Relaxed surfaces of LaPt2Zn2Ba2C12Cs (P-3m1)

Miller indices refer to the conventional cell with roughly a = 4.3 Å, c = 19.8 Å. A slab's termination, or an adsorbate's site, needn't be the most stable one. Unless it was free, the lattice is the bulk crystal's, which may come from another functional.

A (0001) slab (4 Ba, 24 C, 2 Cs, 2 La, 4 Pt and 4 Zn atoms), relaxed in r2SCAN+rVV10:
40
Lattice="4.3235 0 0 0 7.4885 0 0 0 36.2083" pbc="T T F"
Cs 0 7.451 8.237
C 0.72 1.24 11.128
C 3.604 1.24 11.128
C 1.442 2.489 11.097
C 2.882 2.489 11.097
C 0.722 3.733 11.092
C 3.602 3.733 11.092
C 1.442 4.978 11.095
C 2.882 4.978 11.095
C 0.72 6.227 11.132
C 3.604 6.227 11.132
C 1.441 7.478 11.129
C 2.882 7.478 11.129
Ba 2.162 3.748 13.802
Ba 0 7.487 13.826
Zn 0 2.498 16.005
Zn 2.162 6.238 16.02
Pt 2.162 1.249 16.23
Pt 0 4.992 16.229
La 0 0.003 18.108
La 2.162 3.741 18.1
Pt 0 2.495 19.979
Pt 2.162 6.241 19.979
Zn 2.162 1.247 20.203
Zn 0 4.994 20.189
Ba 2.162 3.745 22.382
Ba 0 7.485 22.406
C 1.44 0.011 25.116
C 2.884 0.011 25.116
C 0.72 1.255 25.112
C 3.603 1.255 25.112
C 1.442 2.504 25.08
C 2.882 2.504 25.08
C 0.72 3.755 25.08
C 3.603 3.755 25.08
C 1.442 5.006 25.076
C 2.881 5.006 25.076
C 0.72 6.255 25.114
C 3.603 6.255 25.114
Cs 2.162 3.782 27.971

A (11-22) slab (10 Ba, 60 C, 5 Cs, 5 La, 10 Pt and 10 Zn atoms), relaxed in r2SCAN+rVV10 with the first 32 atoms held:
100
Lattice="7.4885 0 0 0 20.2942 0 0 0 26.6582" pbc="T T F"
Pt 6.24 0.441 11.615
Zn 1.248 0.661 11.662
C 0 5.59 11.999
C 2.497 5.59 12
C 4.991 5.59 12
Ba 3.744 2.814 12.132
Ba 0 14.256 12.414
C 1.247 11.481 12.546
C 3.744 11.48 12.548
C 6.241 11.481 12.546
Zn 2.496 16.41 12.884
Pt 4.992 16.629 12.932
C 0 11.327 13.25
Cs 3.744 8.305 13.329
C 2.497 11.327 13.251
C 4.991 11.327 13.251
La 0 18.452 13.329
C 0 5.283 13.409
C 2.497 5.283 13.407
C 4.991 5.283 13.407
Pt 2.496 20.275 13.727
Zn 4.992 0.2 13.774
C 1.247 5.129 14.112
C 3.744 5.13 14.111
C 6.241 5.129 14.112
Ba 0 2.354 14.244
Ba 3.744 13.796 14.526
C 0 11.02 14.66
C 2.497 11.02 14.658
C 4.991 11.02 14.658
Zn 6.24 15.949 14.996
Pt 1.248 16.168 15.044
Cs 3.752 3.638 6.978
Ba 7.265 15.42 7.582
Cs 6.019 7.916 7.736
Zn 3.233 19.382 7.844
C 3.728 13.194 8.616
Pt 5.247 18.214 8.724
C 6.21 13.391 8.76
C 1.248 13.467 8.796
Ba 0.162 3.184 9.077
C 5.009 5.4 9.139
C 0.001 5.729 9.134
Zn 5.075 0.686 9.246
C 2.471 5.351 9.155
Ba 3.415 15.631 9.228
La 0.245 19.37 9.186
C 2.488 12.878 9.256
C 4.973 12.867 9.251
C 7.479 12.993 9.334
Pt 2.548 0.852 9.53
C 3.742 5.475 9.838
C 1.256 5.694 9.844
C 6.235 5.664 9.852
C 7.483 12.141 10.515
C 2.487 12.186 10.535
C 4.983 12.177 10.532
Zn 6.193 16.934 10.677
Pt 1.214 17.218 10.887
C 1.248 11.879 11.171
C 3.739 11.921 11.189
C 6.231 11.875 11.167
C 3.743 5.643 11.288
C 1.253 5.668 11.299
C 6.237 5.656 11.302
La 3.72 18.943 11.266
C 6.236 10.941 15.359
C 1.252 10.954 15.356
C 3.745 10.967 15.37
La 3.768 17.961 15.392
C 1.258 4.735 15.491
C 3.75 4.689 15.47
C 6.241 4.731 15.488
Pt 6.275 19.686 15.771
Zn 1.295 19.97 15.982
C 2.505 4.433 16.126
C 5.002 4.424 16.124
C 0.005 4.469 16.144
C 1.253 10.946 16.807
C 6.233 10.916 16.814
C 3.746 11.135 16.82
Pt 4.94 15.758 17.128
C 0.01 3.617 17.325
Ba 4.074 0.979 17.43
C 2.516 3.743 17.407
C 5.001 3.732 17.403
Zn 2.413 15.924 17.412
C -0.001 10.881 17.524
C 2.48 11.21 17.519
C 5.017 11.259 17.503
La 7.243 17.534 17.472
Ba 7.326 13.426 17.581
C 6.24 3.143 17.862
C 1.279 3.219 17.898
Pt 2.242 18.69 17.934
C 3.76 3.416 18.042
Zn 4.255 17.522 18.814
Cs 1.469 8.694 18.922
Ba 0.223 1.19 19.076
Cs 3.736 12.972 19.68

A (0001) slab (2 Ba, 12 C, 1 Cs, 1 La, 2 Pt and 2 Zn atoms), relaxed in r2SCAN+rVV10 with the first 9 atoms held:
20
Lattice="4.3235 0 0 -2.1617 3.7442 0 0 0 33.5245" pbc="T T F"
Pt 0 2.496 14.35
Zn 2.162 1.248 14.575
Ba 0 0 16.779
C 1.44 0 19.463
C 2.883 0 19.463
C -0.72 1.247 19.463
C 0.72 1.247 19.463
C -1.442 2.497 19.463
C 1.442 2.497 19.463
Ba 0 0 8.359
Pt 2.162 1.248 10.504
Zn 0 2.496 10.505
La 0 0 12.511
Cs 0 0 22.377
C 1.441 0 25.389
C 2.882 0 25.389
C -0.721 1.248 25.389
C 0.721 1.248 25.389
C -1.441 2.496 25.389
C 1.441 2.496 25.389

A (01-15) slab (8 Ba, 48 C, 4 Cs, 4 La, 8 Pt and 8 Zn atoms), relaxed in r2SCAN+rVV10 with the first 29 atoms held:
80
Lattice="4.3235 0 0 -2.1617 27.2699 0 0 0 28.5788" pbc="T T F"
C 1.44 5.074 12.221
C 2.883 5.074 12.221
C -0.72 13.628 12.728
C 0.72 13.628 12.728
Cs 2.162 9.779 12.928
C 0.72 5.93 13.128
C 3.603 5.93 13.128
C 1.44 14.484 13.635
C 2.883 14.484 13.635
Zn 0 21.466 13.909
Pt 2.162 26.913 13.916
C 1.442 6.788 14.037
C 2.882 6.788 14.037
Ba 0 3.122 14.064
La 0 24.699 14.289
C -0.72 15.341 14.542
C 0.72 15.341 14.542
Ba 2.162 19.006 14.515
Zn 2.162 0.663 14.669
Pt 2.162 22.486 14.663
C 0.722 7.644 14.944
C 3.602 7.644 14.944
C 1.442 16.199 15.451
C 2.882 16.199 15.451
Cs 0 12.35 15.651
C 1.442 8.501 15.851
C 2.882 8.501 15.851
C -0.722 17.055 16.357
C 0.722 17.055 16.357
Zn 0 15.875 8.311
La 0 18.966 8.488
Ba 2.162 24.369 8.552
Cs 0 5.941 8.898
Ba 2.162 13.506 8.862
Pt 2.162 20.849 8.943
C 1.506 8.786 9.041
C 2.817 8.786 9.041
Pt 2.162 16.904 9.136
Zn 0 22.048 9.296
C -0.71 9.861 9.54
C 0.71 9.861 9.54
C 1.444 10.924 10.173
C 2.879 10.924 10.173
Zn 2.162 18.89 10.82
C -0.717 11.909 10.944
C 0.717 11.909 10.944
Pt 0 24.084 10.933
C 1.489 3.012 10.964
C 2.834 3.012 10.964
Ba 2.162 0.369 11.214
C 0.716 4.112 11.435
C 3.607 4.112 11.435
Ba 0 16.387 11.674
La 2.162 21.941 11.671
C 1.447 12.8 11.801
C 2.876 12.8 11.801
Zn 2.162 25.168 11.918
Pt 0 19.732 11.982
Pt 2.162 2.404 16.544
Zn 2.162 24.208 16.631
C -0.715 9.301 16.794
C 0.715 9.301 16.794
Ba 2.162 5.821 16.93
La 0 0.152 16.966
C 1.443 18.03 17.131
C 2.881 18.03 17.131
Pt 0 25.4 17.097
Zn 0 3.339 17.439
Ba 0 21.774 17.444
C -0.677 19.149 17.573
C 0.677 19.149 17.573
C 1.447 10.178 17.657
C 2.877 10.178 17.657
C -0.721 11.155 18.42
C 0.721 11.155 18.42
C 1.447 12.242 18.998
C 2.877 12.242 18.998
C -0.656 13.337 19.452
C 0.656 13.337 19.452
Cs 2.162 16.173 19.66

A (10-13) slab (8 Ba, 48 C, 4 Cs, 4 La, 8 Pt and 8 Zn atoms), relaxed in r2SCAN+rVV10 with the first 33 atoms held:
80
Lattice="4.3235 0 0 2.1617 22.789 0 0 0 29.3555" pbc="T T F"
C 1.442 12.412 12.351
C 2.882 12.412 12.351
Ba 2.162 15.361 12.589
C 0.72 5.457 12.715
C 3.603 5.457 12.715
Pt 4.323 18.09 12.7
Cs 4.323 8.626 13.077
C 3.603 11.795 13.439
C 5.044 11.795 13.439
Pt 2.162 21.952 13.453
Ba 2.162 1.891 13.565
C 1.442 4.841 13.802
C 2.882 4.841 13.802
C 1.44 11.181 14.524
C 2.883 11.181 14.524
Zn 4.323 21.532 14.65
La 2.162 19.098 14.706
Zn 4.323 16.664 14.761
C 0.722 4.226 14.887
C 3.602 4.226 14.887
C 3.603 10.566 15.609
C 5.043 10.566 15.609
Ba 4.323 13.516 15.847
C 1.442 3.611 15.972
C 2.882 3.611 15.972
Pt 2.162 16.244 15.958
Cs 2.162 6.781 16.335
C 1.442 9.95 16.697
C 2.882 9.95 16.697
Pt 4.323 20.106 16.711
Ba 4.323 0.045 16.822
C 0.72 2.995 17.06
C 3.603 2.995 17.06
Zn 4.323 20.637 8.127
Cs 2.162 11.378 8.303
La 4.323 0.208 8.364
C 3.669 8.646 9.049
C 4.978 8.646 9.049
Ba 4.323 17.377 9.102
Pt 2.162 20.235 9.413
C 3.645 14.799 9.621
C 5.002 14.799 9.621
C 1.452 7.723 9.79
C 2.871 7.723 9.79
Pt 2.162 1.235 10.091
Ba 4.323 3.867 10.107
C 1.441 13.804 10.303
C 2.882 13.804 10.303
C 0.717 6.841 10.656
C 3.606 6.841 10.656
C 3.605 13.035 11.285
C 5.042 13.035 11.285
Zn 4.323 0.715 11.393
La 4.323 21.058 11.394
Zn 2.162 18.625 11.452
C 1.446 6.097 11.66
C 2.878 6.097 11.66
C 3.608 9.328 17.761
C 5.039 9.328 17.761
La 4.323 17.169 17.919
Zn 2.162 19.527 17.939
C 1.443 2.357 18.122
C 2.88 2.357 18.122
Zn 2.162 14.876 18.237
C 1.445 8.603 18.776
C 2.879 8.603 18.776
Pt 4.323 13.821 18.853
C 0.719 1.564 19.09
C 3.604 1.564 19.09
Ba 2.162 11.617 19.319
C 1.486 0.54 19.727
C 2.837 0.54 19.727
C 3.614 7.745 19.667
C 5.033 7.745 19.667
Pt 2.162 17.896 19.861
Ba 4.323 20.684 20.251
C 1.506 6.839 20.43
C 2.817 6.839 20.43
Cs 4.323 4.077 21.01
Zn 4.323 17.274 21.045

A (01-12) slab (6 Ba, 36 C, 3 Cs, 3 La, 6 Pt and 6 Zn atoms), relaxed in r2SCAN+rVV10 with the first 22 atoms held:
60
Lattice="4.3235 0 0 0 21.1953 0 0 0 26.5789" pbc="T T F"
Zn 2.162 1.514 11.383
Zn 0 18.358 11.693
Ba 0 4.017 11.772
C 0.72 6.969 11.991
C 3.603 6.969 11.991
C 0.722 13.344 12.252
C 3.602 13.344 12.252
Pt 2.162 19.009 12.781
C 1.442 7.41 13.16
C 2.882 7.41 13.16
La 0 0 13.289
Cs 2.162 10.598 13.289
C 1.442 13.785 13.419
C 2.882 13.785 13.419
Pt 2.162 2.187 13.798
C 0.722 7.851 14.327
C 3.602 7.851 14.327
C 0.72 14.227 14.588
C 3.603 14.227 14.588
Ba 0 17.178 14.807
Zn 0 2.837 14.886
Zn 2.162 19.681 15.196
Zn 2.162 17.26 7.96
Ba 2.162 2.51 8.189
Cs 0 8.639 8.2
C 1.475 4.902 9.032
C 2.849 4.902 9.032
Pt 0 17.745 9.228
C 1.506 11.224 9.288
C 2.818 11.224 9.288
C 0.721 5.874 9.767
C 3.602 5.874 9.767
La 2.162 19.834 9.85
C 0.71 12.038 10.153
C 3.614 12.038 10.153
Pt 0 0.775 10.288
C 1.443 6.516 10.84
C 2.881 6.516 10.84
Ba 2.162 15.838 10.897
C 1.445 12.771 11.145
C 2.878 12.771 11.145
C 1.445 8.424 15.434
C 2.878 8.424 15.434
Ba 2.162 5.357 15.682
C 1.443 14.679 15.739
C 2.881 14.679 15.739
Pt 0 20.42 16.29
C 0.71 9.157 16.426
C 3.614 9.157 16.426
La 2.162 1.361 16.729
C 0.721 15.321 16.812
C 3.602 15.321 16.812
C 1.506 9.971 17.291
C 2.818 9.971 17.291
Pt 0 3.451 17.351
C 1.475 16.293 17.547
C 2.849 16.293 17.547
Cs 0 12.557 18.379
Ba 2.162 18.685 18.39
Zn 2.162 3.935 18.619

A (11-21) slab (10 Ba, 60 C, 5 Cs, 5 La, 10 Pt and 10 Zn atoms), relaxed in r2SCAN+rVV10 with the first 35 atoms held:
100
Lattice="7.4885 0 0 3.7442 19.9458 0 0 0 26.7275" pbc="T T F"
Ba 3.744 3.566 11.481
C 2.497 12.15 11.693
C 4.991 12.15 11.693
C 7.489 12.15 11.691
Cs 3.744 9.153 12.09
C 2.497 6.156 12.488
C 4.991 6.156 12.488
C 7.488 6.156 12.49
Ba 3.744 14.74 12.7
Zn 6.24 16.931 12.938
Pt 8.737 17.154 12.963
C 2.497 11.994 13.124
C 4.991 11.994 13.125
C 7.489 11.993 13.126
C 1.247 6.078 13.205
C 3.744 6.078 13.204
C 6.241 6.078 13.205
La 3.744 19.009 13.165
Pt 2.496 0.918 13.367
Zn 4.992 1.141 13.391
Ba 7.488 3.332 13.63
C 3.744 11.916 13.84
C 6.241 11.915 13.842
C 8.736 11.915 13.842
Cs 7.488 8.919 14.239
C 1.247 5.922 14.637
C 3.744 5.922 14.639
C 6.241 5.922 14.637
Ba 7.488 14.505 14.849
Zn 9.985 16.697 15.087
Pt 4.992 16.919 15.112
C 3.744 11.759 15.275
C 6.241 11.759 15.273
C 8.736 11.759 15.274
La 7.488 18.774 15.314
Cs 5.921 7.109 6.073
Ba 1.319 3.477 7.302
Zn 6.968 19.137 7.728
Ba 3.523 15.264 7.75
C 7.492 5.611 8.246
C 4.991 5.527 8.252
C 2.491 5.595 8.261
Pt 8.994 17.97 8.584
Zn 5.041 1.593 8.916
C 1.244 5.832 8.938
C 3.748 5.785 8.922
C 6.238 5.755 8.933
C 7.478 13.131 8.994
La 3.817 19.477 8.989
Pt 2.563 1.198 9.07
C 9.958 13.347 9.117
C 4.998 13.413 9.136
Ba 7.151 15.606 9.511
C 6.235 12.866 9.654
C 8.723 12.865 9.657
C 3.739 13.016 9.725
C 3.745 6.165 10.339
C 1.244 6.087 10.366
C 6.243 6.07 10.355
Zn 9.953 17.105 10.724
Pt 4.952 17.528 10.864
C 4.998 6.193 11.049
C 3.743 12.338 11.013
C 6.236 12.328 11.009
C 8.734 12.325 11.01
La 7.507 19.274 10.994
C 7.487 6.133 11.062
C 2.492 6.203 11.051
Pt 6.211 1.158 11.163
Zn 1.243 1.441 11.192
C 2.497 5.776 15.328
C 4.998 5.774 15.33
C 7.489 5.755 15.321
Pt 6.277 0.609 15.476
Zn 1.286 0.987 15.608
C 2.493 11.727 15.975
C 4.995 11.742 15.978
C 7.488 11.751 15.985
C 7.493 5.151 16.645
C 2.507 5.306 16.711
C 4.999 5.302 16.713
Ba 4.049 2.575 16.814
Pt 8.722 16.812 17.237
C 6.235 4.786 17.257
C 1.27 4.865 17.281
La 3.638 18.58 17.325
C 3.754 5.088 17.4
C 2.49 11.809 17.431
C 4.997 11.849 17.436
C 7.487 12.004 17.425
Zn 6.208 16.633 17.397
Pt 2.262 0.085 17.719
Cs 3.752 8.496 17.684
C 3.742 11.852 18.147
C 6.227 12.132 18.116
C 8.755 12.162 18.103
Ba 3.309 14.368 18.292
Ba 7.706 2.878 18.561
Zn 7.983 18.791 18.585
Cs 7.373 12.262 20.787

A (01-11) slab (6 Ba, 36 C, 3 Cs, 3 La, 6 Pt and 6 Zn atoms), relaxed in r2SCAN+rVV10 with the first 24 atoms held:
60
Lattice="4.3235 0 0 -2.1617 20.1788 0 0 0 27.2817" pbc="T T F"
C 1.442 7.32 11.733
C 2.882 7.32 11.733
C -0.722 13.322 11.869
C 0.722 13.322 11.869
Zn 0 18.356 12.189
Cs 2.162 10.437 12.414
Zn 0 2.517 12.639
C -0.722 7.552 12.959
C 0.722 7.552 12.959
C -1.442 13.553 13.095
C 1.442 13.553 13.095
Pt 2.162 18.808 13.373
Ba 2.162 4.915 13.457
C 1.442 7.783 14.184
C 2.882 7.783 14.184
La 2.162 0.695 14.254
C -0.72 13.785 14.323
C 0.72 13.785 14.323
Pt 0 2.76 15.134
Ba 0 16.654 15.051
C -0.72 8.015 15.413
C 0.72 8.015 15.413
C -1.44 14.017 15.548
C 1.44 14.017 15.548
Cs 0 8.626 7.79
Zn 2.162 18.304 8.266
Zn 2.162 0.856 8.79
C 1.509 11.397 8.805
C 2.814 11.397 8.805
Ba 0 3.976 9.351
C 1.48 6.298 9.488
C 2.844 6.298 9.488
Pt 0 18.49 9.572
C -0.707 12.201 9.67
C 0.707 12.201 9.67
C -0.718 6.906 10.559
C 0.718 6.906 10.559
C 1.446 12.893 10.697
C 2.877 12.893 10.697
La 2.162 20.154 10.796
Ba 2.162 16.041 10.854
Pt 2.162 2.041 11.321
Zn 2.162 19.17 15.91
Zn 2.162 3.409 16.294
C 1.446 8.305 16.613
C 2.877 8.305 16.613
C -0.72 14.434 16.724
C 0.72 14.434 16.724
Pt 0 19.669 17.121
C -1.476 15.23 17.65
C 1.476 15.23 17.65
C -0.711 8.659 17.8
C 0.711 8.659 17.8
La 0 1.589 17.916
Ba 0 5.69 17.929
Pt 2.162 3.436 18.748
Cs 0 11.851 18.734
Ba 2.162 17.524 18.81
C 1.509 9.005 18.94
C 2.815 9.005 18.94

A (10-10) slab (6 Ba, 36 C, 3 Cs, 3 La, 6 Pt and 6 Zn atoms), relaxed in r2SCAN+rVV10 with the first 20 atoms held:
60
Lattice="4.3235 0 0 0 19.8283 0 0 0 28.8626" pbc="T T F"
Zn 2.162 2.09 13.183
C 0.72 6.978 13.184
C 3.603 6.978 13.184
C 0.72 12.85 13.184
C 3.603 12.85 13.184
Pt 2.162 17.962 13.183
La 0 0 14.431
Ba 0 4.294 14.431
C 1.44 6.978 14.431
C 2.883 6.978 14.431
Cs 0 9.914 14.431
C 1.44 12.85 14.431
C 2.883 12.85 14.431
Ba 0 15.534 14.431
Pt 2.162 1.866 15.679
C 0.72 6.978 15.678
C 3.603 6.978 15.678
C 0.72 12.85 15.678
C 3.603 12.85 15.678
Zn 2.162 17.738 15.679
Zn 2.162 17.968 8.078
C 0.643 11.846 8.436
C 3.68 11.846 8.436
Cs 2.162 8.935 9.219
Pt 0 17.921 9.392
C 1.454 12.28 9.527
C 2.869 12.28 9.527
Ba 2.162 15.423 10.169
Ba 2.162 4.237 10.342
C 0.716 12.587 10.729
C 3.607 12.587 10.729
C 0.686 6.459 10.768
C 3.638 6.459 10.768
La 2.162 19.692 10.793
Zn 0 17.529 11.845
Pt 0 1.8 11.923
C 1.442 6.85 11.941
C 2.882 6.85 11.941
C 1.449 12.763 11.955
C 2.874 12.763 11.955
C 1.449 7.065 16.908
C 2.874 7.065 16.908
C 1.442 12.979 16.921
C 2.882 12.979 16.921
Pt 0 18.028 16.94
Zn 0 2.299 17.017
La 2.162 0.136 18.069
C 0.716 7.242 18.134
C 3.607 7.242 18.134
C 0.686 13.369 18.095
C 3.638 13.369 18.095
Ba 2.162 15.591 18.521
Ba 2.162 4.406 18.694
C 1.454 7.549 19.336
C 2.869 7.549 19.336
Pt 0 1.907 19.471
Cs 2.162 10.894 19.644
C 0.643 7.982 20.427
C 3.68 7.982 20.427
Zn 2.162 1.86 20.784

A (01-13) slab (8 Ba, 48 C, 4 Cs, 4 La, 8 Pt and 8 Zn atoms), relaxed in r2SCAN+rVV10 with the first 27 atoms held:
80
Lattice="4.3235 0 0 -2.1617 22.789 0 0 0 28.6895" pbc="T T F"
C 0.72 6.686 12.533
C 3.603 6.686 12.533
Zn 2.162 1.203 12.771
Ba 0 3.736 12.771
C 1.442 13.641 12.896
C 2.882 13.641 12.896
Cs 2.162 10.472 13.258
C 1.442 7.302 13.62
C 2.882 7.302 13.62
Ba 0 17.207 13.746
Zn 2.162 19.74 13.746
C -0.72 14.257 13.984
C 0.72 14.257 13.984
C -0.722 7.917 14.706
C 0.722 7.917 14.706
Pt 0 20.55 14.721
La 0 0 14.887
Pt 2.162 2.239 15.054
C 1.44 14.872 15.069
C 2.883 14.872 15.069
C 1.442 8.532 15.791
C 2.882 8.532 15.791
Zn 0 3.049 16.029
Ba 2.162 5.582 16.028
C -0.72 15.487 16.154
C 0.72 15.487 16.154
Cs 0 12.317 16.516
Cs 0 7.695 8.145
Pt 0 16.788 8.283
C 0.665 3.974 8.452
C 3.658 3.974 8.452
La 2.162 18.8 8.483
Pt 0 20.883 8.736
Ba 2.162 1.691 9.117
C 1.507 10.38 9.299
C 2.816 10.38 9.299
C 1.447 4.759 9.361
C 2.876 4.759 9.361
Zn 2.162 21.922 9.442
C -0.709 11.329 10.008
C 0.709 11.329 10.008
Ba 2.162 15.102 9.977
C 0.718 5.438 10.405
C 3.606 5.438 10.405
Zn 0 17.659 10.587
C 1.445 12.234 10.854
C 2.879 12.234 10.854
C 1.444 6.077 11.466
C 2.879 6.077 11.466
Pt 2.162 18.508 11.522
La 0 20.85 11.614
Pt 0 0.366 11.689
C -0.715 12.997 11.842
C 0.715 12.997 11.842
C -0.717 9.121 16.877
C 0.717 9.121 16.877
Zn 0 21.929 17.015
C -1.445 16.091 17.229
C 1.445 16.091 17.229
Ba 2.162 19.403 17.217
C 1.443 9.768 17.94
C 2.881 9.768 17.94
Pt 0 0.004 18.118
La 2.162 2.142 18.132
Pt 0 4.329 18.294
C -0.719 16.756 18.278
C 0.719 16.756 18.278
C -0.711 10.559 18.909
C 0.711 10.559 18.909
C -1.44 17.574 19.226
C 1.44 17.574 19.226
Zn 2.162 5.048 19.411
Ba 0 7.609 19.422
C 1.505 11.53 19.597
C 2.819 11.53 19.597
C -0.684 18.669 19.764
C 0.684 18.669 19.764
Zn 0 1.271 20.337
Cs 2.162 14.481 20.387
Ba 0 21.198 20.373
